Relaxed structures from a DFT study of the Ge vacancy at the Lomer edge dislocation in Ge (Fd-3m)

They can include metastable forms and reference structures, such as a clean host or a free molecule. Learned potentials proposed many of the starting structures, and made any amorphous part.

The defect in the dipole's cell (Ge559, charge +2), relaxed in r2SCAN:
559
Lattice="19.962 -20.1924 -2.0262 19.9653 20.1924 1.9898 0 0 16.0607" pbc="T T T"
Ge 20.013 -18.035 -0.02
Ge 18.113 -16.558 -0.025
Ge 22.128 -16.595 -0.026
Ge 20.485 -12.272 -0.024
Ge 24.497 -12.27 -0.026
Ge 16.582 -12.21 -0.019
Ge 12.639 -12.095 -0.012
Ge 14.648 -10.772 -0.017
Ge 18.557 -10.79 -0.022
Ge 22.495 -10.818 -0.025
Ge 26.566 -10.845 -0.026
Ge 8.643 -6.776 -0.006
Ge 12.633 -6.783 -0.013
Ge 16.522 -6.603 -0.019
Ge 20.408 -6.47 -0.024
Ge 24.436 -6.438 -0.026
Ge 28.561 -6.303 -0.028
Ge 32.657 -6.312 -0.03
Ge 10.64 -5.478 -0.009
Ge 6.775 -5.266 -0.006
Ge 14.505 -5.271 -0.014
Ge 18.364 -5.046 -0.019
Ge 22.353 -5.006 -0.019
Ge 34.809 -4.954 -0.03
Ge 26.41 -4.943 -0.023
Ge 30.614 -4.776 -0.029
Ge 9.402 -1.309 -0.011
Ge 11.897 -1.309 -0.008
Ge 5.638 -0.819 -0.003
Ge 15.669 -0.814 -0.014
Ge 1.6 -0.743 0
Ge 19.729 -0.712 -0.008
Ge 37.478 -0.687 -0.032
Ge 23.844 -0.552 0.029
Ge 27.816 -0.569 -0.041
Ge 33.364 -0.549 -0.028
Ge 25.736 1.025 0.129
Ge 19.666 -19.445 1.986
Ge 22.324 -15.159 1.982
Ge 18.335 -15.138 1.983
Ge 20.378 -13.704 1.981
Ge 24.417 -13.739 1.98
Ge 16.491 -13.587 1.984
Ge 10.623 -9.452 1.992
Ge 14.657 -9.427 1.989
Ge 18.565 -9.39 1.984
Ge 22.502 -9.362 1.981
Ge 26.571 -9.339 1.981
Ge 30.606 -9.335 1.979
Ge 8.618 -8.11 1.999
Ge 12.641 -8.121 1.992
Ge 16.588 -7.978 1.989
Ge 20.496 -7.905 1.984
Ge 24.504 -7.909 1.982
Ge 28.584 -7.822 1.98
Ge 10.645 -4.175 1.997
Ge 6.872 -3.902 2.002
Ge 14.42 -3.906 1.992
Ge 18.183 -3.624 1.984
Ge 22.188 -3.56 1.98
Ge 26.294 -3.473 1.98
Ge 34.939 -3.491 1.978
Ge 30.606 -3.242 1.98
Ge 8.874 -2.597 1.996
Ge 12.419 -2.602 1.998
Ge 5.19 -2.216 2.002
Ge 16.105 -2.219 1.992
Ge 20.073 -2.14 1.989
Ge 24.112 -2.066 1.983
Ge 37.132 -2.108 1.973
Ge 28.268 -1.951 1.984
Ge 32.963 -1.971 1.977
Ge 8.276 1.973 2
Ge 13.041 1.974 1.995
Ge 4.093 2.113 2.003
Ge 17.261 2.126 1.993
Ge 21.429 2.22 1.986
Ge 35.986 2.225 1.973
Ge 28.604 2.541 1.981
Ge 32.248 2.622 1.982
Ge 26.108 3.059 1.993
Ge 10.654 3.242 1.997
Ge 6.296 3.495 1.998
Ge 15.025 3.496 1.996
Ge 19.211 3.606 1.994
Ge 23.354 3.737 1.988
Ge 34.28 3.904 1.972
Ge 30.396 4.146 1.982
Ge 8.617 7.828 1.998
Ge 12.668 7.825 1.996
Ge 16.749 7.918 1.993
Ge 20.752 7.927 1.991
Ge 24.65 7.95 1.987
Ge 28.554 8.045 1.988
Ge 10.643 9.335 1.997
Ge 14.681 9.342 1.995
Ge 18.744 9.375 1.994
Ge 22.691 9.391 1.99
Ge 26.569 9.405 1.987
Ge 30.566 9.389 1.982
Ge 24.731 13.583 1.988
Ge 16.82 13.743 1.996
Ge 20.853 13.704 1.994
Ge 22.889 15.138 1.989
Ge 18.908 15.163 1.993
Ge 25.725 1.005 3.842
Ge 26.619 5.013 3.815
Ge 23.836 -0.566 3.937
Ge 28.462 6.635 3.944
Ge 20.038 -18.037 3.995
Ge 18.148 -16.555 3.99
Ge 22.142 -16.593 3.989
Ge 20.484 -12.272 3.989
Ge 24.496 -12.27 3.988
Ge 16.579 -12.212 3.991
Ge 12.634 -12.101 3.992
Ge 14.644 -10.775 3.992
Ge 18.555 -10.791 3.991
Ge 22.495 -10.818 3.988
Ge 26.566 -10.845 3.988
Ge 8.643 -6.777 4.005
Ge 12.633 -6.784 3.998
Ge 16.521 -6.604 3.994
Ge 20.407 -6.47 3.988
Ge 24.435 -6.439 3.987
Ge 28.561 -6.303 3.989
Ge 32.657 -6.312 3.987
Ge 10.64 -5.478 4.004
Ge 6.776 -5.265 4.008
Ge 14.505 -5.272 3.999
Ge 18.364 -5.047 3.993
Ge 22.353 -5.006 3.985
Ge 34.809 -4.954 3.985
Ge 26.409 -4.943 3.985
Ge 30.614 -4.775 3.989
Ge 9.402 -1.309 4.004
Ge 11.896 -1.31 4.005
Ge 5.637 -0.819 4.011
Ge 15.667 -0.818 3.995
Ge 1.6 -0.742 4.014
Ge 19.726 -0.716 3.982
Ge 37.478 -0.687 3.981
Ge 27.813 -0.57 4.01
Ge 33.364 -0.55 3.985
Ge 7.864 0.557 4.007
Ge 13.437 0.554 4.002
Ge 3.754 0.694 4.009
Ge 17.556 0.695 3.997
Ge 21.635 0.769 3.981
Ge 35.587 0.82 3.98
Ge 29.338 1.29 3.983
Ge 31.819 1.311 3.991
Ge 10.644 4.777 4.004
Ge 6.43 4.959 4.006
Ge 14.857 4.956 4.001
Ge 18.923 5.034 3.995
Ge 22.881 5.092 3.988
Ge 34.441 5.264 3.978
Ge 30.544 5.463 3.979
Ge 8.589 6.309 4.005
Ge 12.696 6.306 4.002
Ge 16.828 6.449 4
Ge 20.844 6.508 4.005
Ge 24.761 6.582 4.006
Ge 32.555 6.755 3.974
Ge 14.68 10.846 4.003
Ge 18.745 10.826 4.003
Ge 22.683 10.791 3.995
Ge 26.58 10.758 3.988
Ge 24.654 12.21 3.993
Ge 16.744 12.276 4.003
Ge 20.754 12.275 3.999
Ge 12.669 12.364 4.004
Ge 19.094 16.599 4.002
Ge 23.084 16.557 3.999
Ge 21.196 18.041 3.994
Ge 19.672 -19.444 6.001
Ge 22.331 -15.158 5.998
Ge 18.349 -15.136 5.999
Ge 20.387 -13.7 5.997
Ge 24.42 -13.737 5.996
Ge 16.509 -13.581 6.001
Ge 10.618 -9.462 5.993
Ge 14.655 -9.432 6.001
Ge 18.563 -9.392 5.997
Ge 22.5 -9.363 5.995
Ge 26.569 -9.34 5.996
Ge 30.606 -9.336 5.994
Ge 8.624 -8.106 6.014
Ge 12.637 -8.128 5.999
Ge 16.586 -7.981 6.002
Ge 20.494 -7.906 5.996
Ge 24.502 -7.91 5.995
Ge 28.583 -7.825 5.994
Ge 10.645 -4.177 6.012
Ge 6.872 -3.904 6.017
Ge 14.417 -3.91 6.007
Ge 18.183 -3.623 5.994
Ge 22.192 -3.543 5.973
Ge 26.282 -3.483 5.995
Ge 34.941 -3.49 5.993
Ge 30.613 -3.247 6.004
Ge 8.874 -2.6 6.01
Ge 12.418 -2.602 6.012
Ge 5.191 -2.216 6.017
Ge 16.101 -2.219 6.005
Ge 20.07 -2.131 5.991
Ge 37.135 -2.107 5.987
Ge 24.122 -2.039 5.957
Ge 28.263 -1.977 6
Ge 32.966 -1.97 5.992
Ge 8.275 1.973 6.014
Ge 13.018 1.969 6.008
Ge 4.102 2.112 6.018
Ge 17.193 2.11 6.002
Ge 21.226 2.162 5.991
Ge 25.16 2.193 5.977
Ge 36.04 2.219 5.988
Ge 28.796 2.593 5.986
Ge 32.355 2.601 5.995
Ge 10.645 3.241 6.011
Ge 6.299 3.496 6.013
Ge 14.992 3.492 6.009
Ge 19.115 3.597 6.004
Ge 23.107 3.652 5.991
Ge 26.803 3.92 5.993
Ge 34.356 3.906 5.986
Ge 30.573 4.167 5.989
Ge 8.617 7.828 6.013
Ge 12.669 7.825 6.011
Ge 16.75 7.916 6.008
Ge 20.751 7.927 6.012
Ge 24.662 7.974 5.997
Ge 28.534 8.029 5.951
Ge 10.643 9.335 6.012
Ge 14.681 9.341 6.01
Ge 18.743 9.375 6.012
Ge 22.687 9.394 6
Ge 26.577 9.423 6.001
Ge 30.555 9.375 5.97
Ge 24.732 13.584 6.001
Ge 16.82 13.744 6.011
Ge 20.853 13.706 6.007
Ge 22.89 15.139 6.004
Ge 18.908 15.164 6.008
Ge 20.043 -18.037 8.01
Ge 18.155 -16.554 8.006
Ge 22.146 -16.593 8.004
Ge 20.488 -12.27 8.006
Ge 24.498 -12.269 8.005
Ge 16.589 -12.208 8.011
Ge 12.649 -12.095 8.018
Ge 14.656 -10.768 8.014
Ge 18.563 -10.784 8.011
Ge 22.497 -10.815 8.005
Ge 26.566 -10.845 8.004
Ge 8.647 -6.777 8.024
Ge 12.625 -6.799 8.016
Ge 16.519 -6.607 8.009
Ge 20.407 -6.466 7.996
Ge 24.428 -6.443 8.002
Ge 28.558 -6.307 8.003
Ge 32.659 -6.316 8.004
Ge 10.643 -5.478 8.02
Ge 6.777 -5.268 8.022
Ge 14.498 -5.281 8.013
Ge 18.361 -5.044 8.005
Ge 22.354 -4.997 7.989
Ge 34.809 -4.954 7.999
Ge 26.402 -4.95 8.002
Ge 30.614 -4.784 8.004
Ge 9.398 -1.311 8.018
Ge 11.891 -1.314 8.02
Ge 5.638 -0.819 8.026
Ge 15.65 -0.823 8.011
Ge 1.603 -0.743 8.029
Ge 19.691 -0.737 8.005
Ge 23.733 -0.685 8
Ge 37.484 -0.688 7.997
Ge 27.832 -0.559 8.002
Ge 33.374 -0.552 8
Ge 7.865 0.557 8.022
Ge 13.425 0.555 8.017
Ge 3.756 0.694 8.024
Ge 17.534 0.694 8.013
Ge 21.584 0.757 8.005
Ge 25.611 0.828 8.007
Ge 35.598 0.823 7.994
Ge 29.348 1.321 7.999
Ge 31.838 1.315 8.004
Ge 10.643 4.776 8.019
Ge 6.433 4.959 8.022
Ge 14.854 4.954 8.016
Ge 18.917 5.028 8.011
Ge 22.889 5.055 8.003
Ge 26.727 5.262 8.009
Ge 34.463 5.266 7.996
Ge 30.591 5.469 7.999
Ge 8.591 6.309 8.021
Ge 12.695 6.306 8.018
Ge 16.827 6.449 8.016
Ge 20.856 6.493 8.015
Ge 24.726 6.614 8.013
Ge 28.591 6.769 8.005
Ge 32.589 6.77 7.996
Ge 14.681 10.844 8.018
Ge 18.744 10.827 8.019
Ge 22.684 10.793 8.008
Ge 26.587 10.765 8.008
Ge 24.654 12.211 8.007
Ge 16.743 12.277 8.018
Ge 20.754 12.276 8.013
Ge 12.67 12.362 8.02
Ge 19.096 16.599 8.017
Ge 23.085 16.557 8.014
Ge 21.198 18.042 8.009
Ge 19.672 -19.445 10.015
Ge 22.332 -15.158 10.014
Ge 18.35 -15.136 10.016
Ge 20.388 -13.7 10.014
Ge 24.421 -13.737 10.012
Ge 16.51 -13.581 10.019
Ge 10.621 -9.459 10.05
Ge 14.658 -9.43 10.026
Ge 18.569 -9.382 10.018
Ge 22.498 -9.361 10.013
Ge 26.568 -9.339 10.012
Ge 30.606 -9.338 10.01
Ge 8.624 -8.106 10.033
Ge 12.64 -8.124 10.034
Ge 16.588 -7.976 10.022
Ge 20.501 -7.89 10.017
Ge 24.499 -7.91 10.013
Ge 28.582 -7.825 10.012
Ge 10.643 -4.178 10.029
Ge 6.871 -3.905 10.032
Ge 14.412 -3.914 10.02
Ge 18.171 -3.63 10.014
Ge 22.159 -3.585 10.011
Ge 26.275 -3.49 10.011
Ge 34.941 -3.492 10.009
Ge 30.608 -3.247 10.01
Ge 8.872 -2.6 10.025
Ge 12.416 -2.602 10.029
Ge 5.19 -2.217 10.031
Ge 16.093 -2.221 10.02
Ge 20.057 -2.141 10.019
Ge 24.082 -2.101 10.016
Ge 37.135 -2.107 10.002
Ge 28.246 -1.966 10.014
Ge 32.966 -1.969 10.008
Ge 8.275 1.972 10.03
Ge 13.014 1.969 10.025
Ge 4.105 2.112 10.033
Ge 17.184 2.108 10.021
Ge 21.209 2.154 10.016
Ge 25.153 2.216 10.012
Ge 36.049 2.219 10.003
Ge 28.823 2.6 10.012
Ge 32.367 2.601 10.013
Ge 10.643 3.242 10.027
Ge 6.301 3.496 10.029
Ge 14.987 3.493 10.026
Ge 19.106 3.597 10.023
Ge 23.09 3.648 10.02
Ge 26.827 3.908 10.022
Ge 34.367 3.907 10.004
Ge 30.594 4.179 10.012
Ge 8.617 7.828 10.029
Ge 12.669 7.824 10.027
Ge 16.749 7.915 10.024
Ge 20.753 7.921 10.021
Ge 24.648 7.985 10.018
Ge 28.581 8.099 10.016
Ge 10.643 9.334 10.028
Ge 14.682 9.339 10.025
Ge 18.745 9.372 10.024
Ge 22.678 9.404 10.021
Ge 26.578 9.427 10.018
Ge 30.596 9.421 10.012
Ge 24.733 13.582 10.018
Ge 16.82 13.745 10.026
Ge 20.855 13.704 10.024
Ge 22.891 15.138 10.018
Ge 18.909 15.163 10.022
Ge 20.04 -18.037 12.026
Ge 18.151 -16.555 12.021
Ge 22.143 -16.593 12.02
Ge 20.484 -12.271 12.023
Ge 24.496 -12.269 12.02
Ge 16.582 -12.209 12.028
Ge 12.637 -12.101 12.043
Ge 14.646 -10.773 12.034
Ge 18.558 -10.787 12.024
Ge 22.494 -10.817 12.022
Ge 26.565 -10.845 12.02
Ge 8.643 -6.777 12.043
Ge 12.634 -6.783 12.037
Ge 16.523 -6.602 12.03
Ge 20.41 -6.462 12.031
Ge 24.43 -6.441 12.022
Ge 28.559 -6.306 12.019
Ge 32.659 -6.316 12.013
Ge 10.641 -5.478 12.037
Ge 6.776 -5.265 12.039
Ge 14.505 -5.27 12.034
Ge 18.364 -5.041 12.031
Ge 22.357 -4.993 12.041
Ge 34.809 -4.955 12.015
Ge 26.402 -4.949 12.023
Ge 30.615 -4.783 12.017
Ge 9.398 -1.312 12.034
Ge 11.892 -1.313 12.037
Ge 5.638 -0.82 12.041
Ge 15.65 -0.823 12.028
Ge 1.603 -0.744 12.045
Ge 19.692 -0.736 12.028
Ge 23.736 -0.682 12.023
Ge 37.485 -0.689 12.013
Ge 27.833 -0.558 12.025
Ge 33.374 -0.552 12.016
Ge 7.864 0.556 12.038
Ge 13.426 0.555 12.034
Ge 3.756 0.694 12.039
Ge 17.534 0.694 12.031
Ge 21.586 0.759 12.032
Ge 25.613 0.833 12.028
Ge 35.599 0.822 12.009
Ge 29.349 1.323 12.025
Ge 31.84 1.317 12.021
Ge 10.643 4.776 12.036
Ge 6.433 4.959 12.037
Ge 14.854 4.954 12.034
Ge 18.917 5.029 12.031
Ge 22.89 5.058 12.029
Ge 26.729 5.265 12.026
Ge 34.465 5.267 12.014
Ge 30.592 5.47 12.026
Ge 8.591 6.309 12.036
Ge 12.696 6.305 12.034
Ge 16.828 6.449 12.032
Ge 20.856 6.494 12.029
Ge 24.728 6.616 12.027
Ge 28.594 6.771 12.028
Ge 32.59 6.769 12.019
Ge 14.683 10.841 12.033
Ge 18.745 10.827 12.03
Ge 22.685 10.793 12.033
Ge 26.586 10.765 12.028
Ge 24.655 12.212 12.026
Ge 16.744 12.276 12.031
Ge 20.755 12.276 12.031
Ge 12.672 12.357 12.035
Ge 19.096 16.598 12.032
Ge 23.085 16.556 12.029
Ge 21.198 18.041 12.024
Ge 19.666 -19.445 14.03
Ge 22.326 -15.159 14.03
Ge 18.338 -15.138 14.033
Ge 20.38 -13.703 14.03
Ge 24.417 -13.738 14.027
Ge 16.496 -13.585 14.035
Ge 14.658 -9.427 14.038
Ge 18.564 -9.39 14.032
Ge 22.501 -9.362 14.029
Ge 26.569 -9.34 14.027
Ge 30.606 -9.336 14.024
Ge 8.618 -8.11 14.049
Ge 12.641 -8.121 14.043
Ge 16.588 -7.978 14.037
Ge 20.495 -7.905 14.033
Ge 24.503 -7.91 14.03
Ge 28.583 -7.824 14.027
Ge 10.645 -4.176 14.044
Ge 6.872 -3.903 14.049
Ge 14.42 -3.905 14.04
Ge 18.185 -3.619 14.037
Ge 26.285 -3.48 14.027
Ge 34.942 -3.491 14.024
Ge 30.616 -3.248 14.018
Ge 8.873 -2.598 14.042
Ge 12.418 -2.601 14.046
Ge 5.19 -2.216 14.048
Ge 16.104 -2.214 14.041
Ge 20.072 -2.127 14.048
Ge 37.135 -2.106 14.019
Ge 28.265 -1.975 14.03
Ge 32.967 -1.97 14.023
Ge 8.275 1.973 14.046
Ge 13.018 1.97 14.042
Ge 4.103 2.112 14.048
Ge 17.193 2.11 14.04
Ge 21.227 2.166 14.04
Ge 25.165 2.208 14.045
Ge 36.043 2.219 14.019
Ge 28.795 2.597 14.036
Ge 32.358 2.604 14.029
Ge 10.645 3.24 14.044
Ge 6.3 3.496 14.044
Ge 14.992 3.492 14.042
Ge 19.115 3.597 14.041
Ge 23.108 3.656 14.046
Ge 34.36 3.906 14.021
Ge 30.575 4.168 14.035
Ge 8.617 7.828 14.044
Ge 12.669 7.823 14.042
Ge 16.752 7.915 14.04
Ge 20.752 7.927 14.031
Ge 24.665 7.975 14.041
Ge 10.643 9.333 14.044
Ge 14.683 9.338 14.042
Ge 18.744 9.375 14.037
Ge 22.688 9.393 14.041
Ge 26.581 9.424 14.035
Ge 30.562 9.38 14.05
Ge 24.732 13.584 14.036
Ge 16.821 13.743 14.041
Ge 20.853 13.705 14.04
Ge 22.89 15.139 14.035
Ge 18.908 15.165 14.038
Ge 10.623 -9.452 14.052
Ge 22.196 -3.538 14.053
Ge 24.127 -2.031 14.076
Ge 26.808 3.935 14.056
Ge 28.54 8.035 14.078
Ge 13.437 0.556 16.049
Ge 17.558 0.698 16.05
Ge 35.587 0.82 16.023
Ge 29.339 1.294 16.04
Ge 31.82 1.313 16.03
Ge 14.86 4.955 16.049
Ge 18.928 5.032 16.048
Ge 22.89 5.096 16.043
Ge 34.446 5.265 16.032
Ge 30.552 5.464 16.047
Ge 16.831 6.447 16.05
Ge 20.848 6.508 16.04
Ge 24.776 6.58 16.034
Ge 32.561 6.756 16.039
Ge 14.681 10.845 16.047
Ge 18.745 10.826 16.046
Ge 22.683 10.791 16.046
Ge 26.581 10.758 16.048
Ge 24.654 12.209 16.041
Ge 16.744 12.276 16.047
Ge 20.754 12.275 16.045
Ge 12.67 12.363 16.049
Ge 19.096 16.599 16.049
Ge 23.085 16.557 16.045
Ge 21.197 18.042 16.04
Ge 7.865 0.557 16.053
Ge 3.754 0.694 16.054
Ge 21.637 0.774 16.056
Ge 10.645 4.776 16.05
Ge 6.431 4.958 16.053
Ge 8.59 6.308 16.052
Ge 12.697 6.305 16.05
Ge 28.481 6.648 16.083
Ge 26.647 5.027 16.229
